Relaxed crystal structures

Ca3HgN (Pm-3m), relaxed in PBEsol:
{"group": "Pm-3m", "cell": {"a": 4.841}, "sites": [["Ca", "3c", 0, 0.5, 0.5], ["Hg", "1a", 0, 0, 0], ["N", "1b", 0.5, 0.5, 0.5]]}
